Relaxed structures: P-6m2 TaN(10-11) on Pnma TiB(101)

2 cells of TaN(10-11) on 1 of TiB(101), with [1-210] along [010]; the film is strained by +4.0% and −0.9% in the plane and −0.5% along its normal. The learned potential PET-MAD placed the film on the substrate, for up to three pairs of terminations. DFT then relaxed up to 6 Å on each side of the interface, with the rest of the substrate held and the rest of the film rigid, and the same atoms of each slab alone.

The interface (16 B, 14 N, 14 Ta and 16 Ti atoms), relaxed in r2SCAN+rVV10:
60
Lattice="3.0472 0 0 0 7.6127 0 0 0 40.32" pbc="T T F"
Ti 0.755 5.96 6.845
Ti 2.28 0.658 7.31
Ti 2.283 3.808 8.117
B 0.758 2.036 8.416
B 2.282 6.154 8.584
B 0.759 5.308 9.093
B 2.283 1.798 9.336
Ti 0.759 0.022 9.582
Ti 0.761 3.185 10.456
Ti 2.285 5.576 10.862
Ti 2.286 1.094 11.761
B 0.762 6.936 12.006
B 2.285 3.423 12.219
B 0.762 2.583 12.729
B 2.285 6.684 12.949
Ti 0.762 4.912 13.204
Ti 0.762 0.44 14.097
Ti 2.285 2.842 14.5
Ti 2.285 5.983 15.392
B 0.762 4.206 15.656
B 2.285 0.719 15.839
B 0.762 7.483 16.351
B 2.285 3.96 16.611
Ti 0.762 2.204 16.882
Ti 0.762 5.3 17.748
Ti 2.285 0.119 18.072
Ti 2.285 3.236 19.179
B 0.762 1.488 19.312
B 2.285 5.552 19.521
B 0.762 4.791 20.014
B 2.285 1.146 20.127
Ti 0.762 7.03 20.278
Ta 0.762 1.63 21.892
Ta 2.285 5.183 21.907
N 0.762 6.974 22.293
N 2.285 3.141 22.432
Ta 2.285 7.464 23.801
Ta 0.762 3.652 23.866
N 0.762 1.465 24.161
N 2.285 5.297 24.165
Ta 2.285 1.987 25.734
Ta 0.762 5.811 25.726
N 2.285 7.425 26.038
N 0.762 3.625 26.063
Ta 0.761 0.341 27.618
Ta 2.285 4.148 27.618
N 2.286 1.961 27.94
N 0.763 5.768 27.94
Ta 0.761 2.489 29.508
Ta 2.285 6.295 29.508
N 0.762 0.295 29.802
N 2.286 4.101 29.802
Ta 2.285 0.822 31.405
Ta 0.761 4.628 31.405
N 0.763 2.451 31.712
N 2.286 6.258 31.712
Ta 2.287 3.044 33.271
Ta 0.764 6.85 33.271
N 2.286 0.694 33.53
N 0.763 4.5 33.53

The slab of Pnma TiB(101) alone (16 B and 16 Ti atoms), relaxed in r2SCAN+rVV10:
32
Lattice="3.0472 0 0 0 7.6127 0 0 0 26.88" pbc="T T F"
Ti 0.755 5.96 6.665
Ti 2.28 0.658 7.13
Ti 2.283 3.808 7.937
B 0.758 2.036 8.236
B 2.282 6.154 8.404
B 0.759 5.308 8.913
B 2.283 1.798 9.156
Ti 0.759 0.022 9.402
Ti 0.761 3.185 10.276
Ti 2.285 5.576 10.682
Ti 2.286 1.094 11.581
B 0.762 6.936 11.826
B 2.285 3.423 12.039
B 0.762 2.583 12.549
B 2.285 6.684 12.768
Ti 0.762 4.912 13.024
Ti 0.762 0.44 13.916
Ti 2.285 2.842 14.32
Ti 2.285 5.983 15.212
B 0.762 4.195 15.482
B 2.285 0.718 15.666
B 0.762 7.496 16.164
B 2.285 3.955 16.43
Ti 0.762 2.2 16.725
Ti 0.762 5.342 17.523
Ti 2.285 0.078 17.908
Ti 2.285 3.208 19.024
B 0.762 1.416 19.202
B 2.285 5.53 19.392
B 0.762 4.787 19.658
B 2.285 1.038 19.933
Ti 0.762 7.069 20.28

The strained slab of P-6m2 TaN(10-11) alone (14 N and 14 Ta atoms), relaxed in r2SCAN+rVV10:
28
Lattice="3.0472 0 0 0 7.6127 0 0 0 25.6" pbc="T T F"
Ta 0.759 1.442 7.005
Ta 2.282 5.248 7.005
N 2.282 3.157 7.351
N 0.759 6.963 7.351
Ta 0.759 3.635 8.855
Ta 2.282 7.441 8.855
N 0.759 1.463 9.167
N 2.282 5.27 9.168
Ta 2.282 1.981 10.756
Ta 0.759 5.787 10.756
N 0.758 3.609 11.073
N 2.282 7.415 11.073
Ta 0.758 0.331 12.642
Ta 2.282 4.137 12.642
N 2.283 1.951 12.963
N 0.76 5.757 12.963
Ta 0.758 2.478 14.531
Ta 2.282 6.285 14.531
N 0.759 0.284 14.825
N 2.283 4.091 14.825
Ta 2.282 0.812 16.429
Ta 0.758 4.618 16.429
N 0.76 2.441 16.735
N 2.283 6.247 16.735
Ta 2.284 3.034 18.294
Ta 0.761 6.84 18.294
N 2.283 0.684 18.553
N 0.76 4.49 18.553

The interface (16 B, 14 N, 14 Ta and 16 Ti atoms), relaxed in r2SCAN+rVV10:
60
Lattice="3.0472 0 0 0 7.6127 0 0 0 40.32" pbc="T T F"
Ti 2.278 0.707 6.817
Ti 2.282 3.841 7.639
B 0.758 2.072 7.845
B 2.284 6.204 8.077
B 0.759 5.421 8.37
B 2.283 1.827 8.785
Ti 0.76 0.051 9.041
Ti 0.761 3.2 9.917
Ti 2.285 5.578 10.306
Ti 2.285 1.101 11.217
B 0.762 6.934 11.446
B 2.285 3.422 11.682
B 0.762 2.583 12.175
B 2.285 6.684 12.395
Ti 0.762 4.912 12.65
Ti 0.762 0.44 13.543
Ti 2.285 2.842 13.946
Ti 2.285 5.983 14.838
B 0.762 4.211 15.094
B 2.285 0.699 15.314
B 0.762 7.468 15.816
B 2.285 3.966 16.047
Ti 0.762 2.182 16.276
Ti 0.762 5.346 17.232
Ti 2.286 0.099 17.58
Ti 2.286 3.293 18.394
B 0.762 1.483 18.651
B 2.286 5.583 19.108
B 0.762 4.772 19.537
B 2.286 1.267 19.599
Ti 0.762 7.155 20.009
Ti 0.763 2.635 20.608
Ta 0.763 4.933 21.938
Ta 2.286 0.932 22.019
N 2.287 3.224 22.213
N 0.763 6.982 22.252
Ta 0.763 2.675 23.813
Ta 2.287 6.46 23.867
N 2.287 1.038 24.217
N 0.763 4.846 24.185
Ta 0.763 0.516 25.749
Ta 2.287 4.31 25.741
N 0.763 2.694 26.053
N 2.287 6.499 26.074
Ta 2.286 2.163 27.633
Ta 0.763 5.97 27.633
N 0.764 0.543 27.955
N 2.288 4.35 27.955
Ta 2.286 0.016 29.523
Ta 0.763 3.823 29.523
N 2.288 2.21 29.817
N 0.764 6.016 29.817
Ta 0.763 1.683 31.42
Ta 2.287 5.489 31.42
N 2.288 0.054 31.727
N 0.764 3.86 31.727
Ta 2.289 3.267 33.286
Ta 0.765 7.074 33.286
N 0.764 1.811 33.545
N 2.288 5.617 33.545

The slab of Pnma TiB(101) alone (16 B and 16 Ti atoms), relaxed in r2SCAN+rVV10:
32
Lattice="3.0472 0 0 0 7.6127 0 0 0 26.88" pbc="T T F"
Ti 2.278 0.707 6.516
Ti 2.282 3.841 7.338
B 0.758 2.072 7.544
B 2.284 6.204 7.776
B 0.759 5.421 8.069
B 2.283 1.827 8.484
Ti 0.76 0.051 8.74
Ti 0.761 3.2 9.616
Ti 2.285 5.578 10.005
Ti 2.285 1.101 10.916
B 0.762 6.934 11.146
B 2.285 3.422 11.382
B 0.762 2.583 11.874
B 2.285 6.684 12.094
Ti 0.762 4.912 12.349
Ti 0.762 0.44 13.242
Ti 2.285 2.842 13.645
Ti 2.285 5.983 14.537
B 0.762 4.211 14.793
B 2.285 0.699 15.013
B 0.762 7.473 15.517
B 2.285 3.963 15.745
Ti 0.762 2.184 15.993
Ti 0.762 5.333 16.89
Ti 2.285 0.1 17.296
Ti 2.285 3.252 18.187
B 0.762 1.47 18.424
B 2.285 5.57 18.74
B 0.762 4.776 19.115
B 2.285 1.22 19.365
Ti 0.762 7.088 19.59
Ti 0.762 2.645 20.338

The interface (16 B, 14 N, 14 Ta and 16 Ti atoms), relaxed in r2SCAN+rVV10:
60
Lattice="3.0472 0 0 0 7.6127 0 0 0 40.32" pbc="T T F"
Ti 2.282 3.838 6.778
B 0.758 2.252 7.095
B 2.284 6.132 7.333
B 0.76 5.419 7.552
B 2.284 1.847 7.81
Ti 0.761 0.076 7.999
Ti 0.759 3.236 9.104
Ti 2.284 5.583 9.473
Ti 2.284 1.095 10.298
B 0.76 6.953 10.572
B 2.284 3.406 10.825
B 0.761 2.57 11.325
B 2.283 6.703 11.518
Ti 0.762 4.912 11.778
Ti 0.762 0.44 12.67
Ti 2.285 2.842 13.074
Ti 2.285 5.983 13.966
B 0.762 4.211 14.222
B 2.285 0.699 14.442
B 0.762 7.475 14.957
B 2.285 3.958 15.167
Ti 0.762 2.199 15.454
Ti 0.762 5.337 16.289
Ti 2.285 0.121 16.728
Ti 2.286 3.28 17.64
B 0.762 1.494 17.885
B 2.286 5.622 18.031
B 0.762 4.792 18.55
B 2.286 1.265 18.789
Ti 0.762 7.103 19.084
Ti 0.762 2.422 20.026
Ti 2.286 5.113 20.273
Ta 2.286 0.103 21.832
N 0.762 1.791 22.24
Ta 0.763 3.941 22.181
N 2.286 5.585 22.387
Ta 2.286 2.243 23.892
Ta 0.763 6.118 23.894
N 2.286 0.097 24.191
N 0.763 3.903 24.317
Ta 0.763 0.625 25.79
Ta 2.286 4.431 25.812
N 2.286 2.243 26.121
N 0.762 6.059 26.121
Ta 0.762 2.777 27.69
Ta 2.285 6.583 27.69
N 0.763 0.59 28.011
N 2.287 4.396 28.011
Ta 2.285 1.117 29.579
Ta 0.762 4.924 29.579
N 0.763 2.73 29.873
N 2.287 6.536 29.873
Ta 2.286 3.257 31.477
Ta 0.762 7.064 31.477
N 2.287 1.08 31.783
N 0.763 4.887 31.783
Ta 0.764 1.673 33.342
Ta 2.288 5.479 33.342
N 2.287 3.129 33.601
N 0.763 6.936 33.601

The slab of Pnma TiB(101) alone (16 B and 16 Ti atoms), relaxed in r2SCAN+rVV10:
32
Lattice="3.0472 0 0 0 7.6127 0 0 0 26.88" pbc="T T F"
Ti 2.282 3.838 6.674
B 0.758 2.252 6.991
B 2.284 6.132 7.229
B 0.76 5.419 7.448
B 2.284 1.847 7.706
Ti 0.761 0.076 7.895
Ti 0.759 3.236 9
Ti 2.284 5.583 9.369
Ti 2.284 1.095 10.194
B 0.76 6.953 10.468
B 2.284 3.406 10.721
B 0.761 2.57 11.222
B 2.283 6.703 11.414
Ti 0.762 4.912 11.674
Ti 0.762 0.44 12.566
Ti 2.285 2.842 12.97
Ti 2.285 5.983 13.862
B 0.762 4.211 14.118
B 2.285 0.699 14.338
B 0.762 7.472 14.852
B 2.285 3.962 15.062
Ti 0.762 2.191 15.328
Ti 0.762 5.327 16.213
Ti 2.285 0.113 16.617
Ti 2.285 3.274 17.512
B 0.762 1.502 17.761
B 2.285 5.595 17.987
B 0.762 4.76 18.492
B 2.286 1.264 18.669
Ti 0.762 7.088 18.964
Ti 0.762 2.591 19.807
Ti 2.285 4.939 20.206
